Relaxed structures: Ti2S2Se

In a sheet of Ti2S2Se, every Ti atom was replaced by Al, Cr, Mn or Fe. Each began in the structure of Ti2S2Se, and the atoms and the in-plane lattice relaxed within its symmetry.

A sheet of Ti2S2Se, relaxed in PBE (VASP):
5
Lattice="3.7139 0 0 -1.8569 3.2163 0 0 0 19.7218" pbc="T T F"
S 0 2.144 6.53
Ti 0 0 7.507
Se 0 0 9.861
Ti 0 0 12.215
S 1.857 1.072 13.192

A sheet of Al2S2Se, unstable to distortion according to a learned potential, relaxed in PBE (VASP):
5
Lattice="3.6872 0 0 -1.8436 3.1932 0 0 0 19.3574" pbc="T T F"
S 0 2.129 6.46
Al 0 0 7.435
Se 0 0 9.679
Al 0 0 11.923
S 1.844 1.064 12.898

A sheet of Cr2S2Se, spin-polarized, relaxed in PBE (VASP):
5
Lattice="3.6756 0 0 -1.8378 3.1832 0 0 0 19.3084" pbc="T T F"
S 0 2.122 6.431
Cr 0 0 7.33
Se 0 0 9.654
Cr 0 0 11.979
S 1.838 1.061 12.877

A sheet of Mn2S2Se, spin-polarized, relaxed in PBE (VASP):
5
Lattice="3.7773 0 0 -1.8887 3.2713 0 0 0 19.6749" pbc="T T F"
S 0 2.181 6.703
Mn 0 0 7.493
Se 0 0 9.837
Mn 0 0 12.182
S 1.889 1.09 12.972

A sheet of Fe2S2Se, spin-polarized, not the ground state, unstable to distortion according to a learned potential, relaxed in PBE (VASP):
5
Lattice="3.4271 0 0 -1.7136 2.968 0 0 0 19.6749" pbc="T T F"
S 0 1.979 6.798
Fe 0 0 7.593
Se 0 0 9.837
Fe 0 0 12.082
S 1.714 0.989 12.877

A sheet of Mn2S2Se, held on the lattice of Ti2S2Se, spin-polarized, relaxed in PBE (VASP):
5
Lattice="3.7135 0 0 -1.8567 3.216 0 0 0 19.7218" pbc="T T F"
S 0 2.144 6.655
Mn 0 0 7.515
Se 0 0 9.861
Mn 0 0 12.207
S 1.857 1.072 13.067
